Relaxed crystal structures

YCl (R-3m), relaxed in r2SCAN+D4:
{"group": "R-3m", "cell": {"a": 3.737, "c": 27.885}, "sites": [["Y", "6c", 0, 0, 0.2165], ["Cl", "6c", 0, 0, 0.3888]]}
